Relaxed crystal structures

K2GaIO6 (Fm-3m), relaxed in r2SCAN:
{"group": "Fm-3m", "cell": {"a": 7.773}, "sites": [["K", "8c", 0.25, 0.25, 0.25], ["Ga", "4a", 0, 0, 0], ["I", "4b", 0.5, 0.5, 0.5], ["O", "24e", 0.2584, 0, 0]]}

Ba2GaSbO6 (Fm-3m), relaxed in r2SCAN:
{"group": "Fm-3m", "cell": {"a": 8.068}, "sites": [["Ba", "8c", 0.25, 0.25, 0.25], ["Ga", "4a", 0, 0, 0], ["Sb", "4b", 0.5, 0.5, 0.5], ["O", "24e", 0.2514, 0, 0]]}

KBaGaTeO6 (F-43m), relaxed in r2SCAN:
{"group": "F-43m", "cell": {"a": 7.924}, "sites": [["K", "4c", 0.25, 0.25, 0.25], ["Ba", "4d", 0.75, 0.75, 0.75], ["Ga", "4a", 0, 0, 0], ["Te", "4b", 0.5, 0.5, 0.5], ["O", "24f", 0.2556, 0, 0]]}

NaSrGaTeO6 (I-4), relaxed in r2SCAN:
{"group": "I-4", "cell": {"a": 5.408, "c": 7.87}, "sites": [["Ga", "2a", 0, 0, 0], ["Te", "2b", 0, 0, 0.5], ["Na", "2c", 0, 0.5, 0.25], ["Sr", "2d", 0, 0.5, 0.75], ["O", "4e", 0, 0, 0.2564], ["O", "8g", 0.2085, 0.2985, 0.0058]]}

Ga2Mo3O12 (R-3), relaxed in r2SCAN:
{"group": "R-3", "cell": {"a": 9.029, "c": 23.738}, "sites": [["Ga", "6c", 0, 0, 0.1404], ["Ga", "6c", 0, 0, 0.3556], ["Mo", "18f", 0.2818, 0.001, 0.2509], ["O", "18f", 0.17, -0.0134, 0.1885], ["O", "18f", 0.2011, 0.0727, 0.3059], ["O", "18f", 0.4978, 0.1546, 0.2411], ["O", "18f", 0.2599, 0.7992, 0.2662]]}

Na2GaIO6 (P21/c), relaxed in r2SCAN:
{"group": "P2_1/n", "cell": {"a": 5.287, "b": 5.335, "c": 7.515, "beta": 90.09}, "sites": [["I", "2a", 0, 0, 0], ["Ga", "2d", 0, 0, 0.5], ["Na", "4e", 0.5081, 0.9613, 0.2494], ["O", "4e", 0.0806, 0.0189, 0.2422], ["O", "4e", 0.7144, 0.2007, 0.0405], ["O", "4e", 0.1967, 0.2851, 0.9581]]}

Na2GaIO6 (P21/c), relaxed in HSEsol:
{"group": "P2_1/n", "cell": {"a": 5.253, "b": 5.293, "c": 7.462, "beta": 90.06}, "sites": [["I", "2a", 0, 0, 0], ["Ga", "2d", 0, 0, 0.5], ["Na", "4e", 0.5071, 0.9648, 0.2493], ["O", "4e", 0.0777, 0.0173, 0.2423], ["O", "4e", 0.7165, 0.2025, 0.0392], ["O", "4e", 0.1988, 0.2835, 0.9597]]}

Na2GaIO6 (R3), relaxed in r2SCAN:
{"group": "R3", "cell": {"a": 5.16, "c": 15.719}, "sites": [["Ga", "3a", 0, 0, 0.162], ["I", "3a", 0, 0, 0.8401], ["Na", "3a", 0, 0, 0.3588], ["Na", "3a", 0, 0, 0.6415], ["O", "9b", 0.3414, 0.0569, 0.2388], ["O", "9b", 0.6912, 0.9679, 0.7678]]}

Ba4Ga2TiTeO12 (R-3m), relaxed in HSEsol:
{"group": "R-3m", "cell": {"a": 5.609, "c": 27.53}, "sites": [["Te", "3a", 0, 0, 0], ["Ti", "3b", 0, 0, 0.5], ["Ga", "6c", 0, 0, 0.2444], ["Ba", "6c", 0, 0, 0.1265], ["Ba", "6c", 0, 0, 0.3772], ["O", "18h", 0.8381, 0.1619, 0.0401], ["O", "18h", 0.8355, 0.1645, 0.5417]]}

Ba2Sr2Ga2TiTeO12 (R-3m), relaxed in r2SCAN:
{"group": "R-3m", "cell": {"a": 5.615, "c": 27.481}, "sites": [["Te", "3a", 0, 0, 0], ["Ti", "3b", 0, 0, 0.5], ["Ga", "6c", 0, 0, 0.2445], ["Sr", "6c", 0, 0, 0.128], ["Ba", "6c", 0, 0, 0.3778], ["O", "18h", 0.8393, 0.1607, 0.0412], ["O", "18h", 0.8336, 0.1664, 0.5408]]}

Ba4Ga2TiTeO12 (C2/m), relaxed in r2SCAN:
{"group": "C2/m", "cell": {"a": 9.965, "b": 5.622, "c": 9.984, "beta": 111.3}, "sites": [["Te", "2a", 0, 0, 0], ["Ti", "2d", 0, 0.5, 0.5], ["Ga", "4i", 0.7468, 0, 0.2696], ["Ba", "4i", 0.1231, 0, 0.3779], ["Ba", "4i", 0.3744, 0, 0.1303], ["O", "4i", 0.8835, 0, 0.1152], ["O", "8j", 0.1226, 0.2468, 0.1224], ["O", "4i", 0.6201, 0, 0.3773], ["O", "8j", 0.8743, 0.2512, 0.3745]]}

Ba4Ga2HfTeO12 (R-3m), relaxed in HSEsol:
{"group": "R-3m", "cell": {"a": 5.689, "c": 27.87}, "sites": [["Te", "3a", 0, 0, 0], ["Hf", "3b", 0, 0, 0.5], ["Ga", "6c", 0, 0, 0.2452], ["Ba", "6c", 0, 0, 0.1248], ["Ba", "6c", 0, 0, 0.3755], ["O", "18h", 0.8397, 0.1603, 0.0396], ["O", "18h", 0.8311, 0.1689, 0.5437]]}

Ba4Ga2HfTeO12 (C2/m), relaxed in r2SCAN:
{"group": "C2/m", "cell": {"a": 10.158, "b": 5.674, "c": 10.155, "beta": 112.07}, "sites": [["Te", "2a", 0, 0, 0], ["Hf", "2d", 0, 0.5, 0.5], ["Ga", "4i", 0.7425, 0, 0.2685], ["Ba", "4i", 0.1207, 0, 0.3733], ["Ba", "4i", 0.3717, 0, 0.1253], ["O", "4i", 0.8865, 0, 0.1124], ["O", "8j", 0.1219, 0.2461, 0.1215], ["O", "4i", 0.6211, 0, 0.3731], ["O", "8j", 0.8694, 0.2444, 0.3688]]}

Ba8Ga4HfTiTe2O24 (C2/m), relaxed in r2SCAN:
{"group": "C2/m", "cell": {"a": 10.07, "b": 5.644, "c": 20.163, "beta": 111.79}, "sites": [["Ti", "2a", 0, 0, 0], ["Hf", "2c", 0, 0, 0.5], ["Te", "4i", 0.4983, 0, 0.2481], ["Ga", "4i", 0.7548, 0, 0.1135], ["Ga", "4i", 0.2425, 0, 0.3826], ["Ba", "4i", 0.3777, 0, 0.0607], ["Ba", "4i", 0.1253, 0, 0.1837], ["Ba", "4i", 0.6207, 0, 0.4362], ["Ba", "4i", 0.871, 0, 0.3115], ["O", "4i", 0.6134, 0, 0.1914], ["O", "8j", 0.3757, 0.2471, 0.1869], ["O", "4i", 0.8805, 0, 0.0607], ["O", "8j", 0.6258, 0.2507, 0.0622], ["O", "4i", 0.3835, 0, 0.3047], ["O", "8j", 0.6202, 0.2462, 0.3091], ["O", "4i", 0.1214, 0, 0.436], ["O", "8j", 0.3693, 0.2447, 0.4337]]}

Ba8Ga4HfTiTe2O24 (R-3m), relaxed in r2SCAN:
{"group": "R-3m", "cell": {"a": 5.801, "c": 57.466}, "sites": [["Ti", "3a", 0, 0, 0], ["Hf", "3b", 0, 0, 0.5], ["Te", "6c", 0, 0, 0.7492], ["Ga", "6c", 0, 0, 0.7007], ["Ga", "6c", 0, 0, 0.7978], ["Ba", "6c", 0, 0, 0.3567], ["Ba", "6c", 0, 0, 0.0611], ["Ba", "6c", 0, 0, 0.4368], ["Ba", "6c", 0, 0, 0.1419], ["O", "18h", 0.8374, 0.1626, 0.0197], ["O", "18h", 0.5161, 0.4839, 0.0619], ["O", "18h", 0.8176, 0.1824, 0.103], ["O", "18h", 0.4999, 0.5001, 0.1456]]}

Ba2Sr2Ga2TiTeO12 (R-3m), relaxed in r2SCAN:
{"group": "R-3m", "cell": {"a": 5.683, "c": 28.377}, "sites": [["Ti", "3a", 0, 0, 0], ["Te", "3b", 0, 0, 0.5], ["Ga", "6c", 0, 0, 0.403], ["Sr", "6c", 0, 0, 0.2891], ["Ba", "6c", 0, 0, 0.1229], ["O", "18h", 0.1638, 0.8362, 0.0393], ["O", "18h", 0.4866, 0.5134, 0.1248]]}

Ba8Ga4HfTiTe2O24 (R-3m), relaxed in r2SCAN:
{"group": "R-3m", "cell": {"a": 5.758, "c": 56.611}, "sites": [["Ba", "6c", 0, 0, 0.0631], ["Ba", "6c", 0, 0, 0.1434], ["Ba", "6c", 0, 0, 0.3128], ["Ba", "6c", 0, 0, 0.4388], ["Ga", "6c", 0, 0, 0.2021], ["Ga", "6c", 0, 0, 0.3721], ["Hf", "3a", 0, 0, 0], ["Ti", "3b", 0, 0, 0.5], ["Te", "6c", 0, 0, 0.2515], ["O", "18h", 0.1502, 0.8498, 0.77], ["O", "18h", 0.1613, 0.8387, 0.2704], ["O", "18h", 0.1632, 0.8368, 0.48], ["O", "18h", 0.1649, 0.8351, 0.645]]}
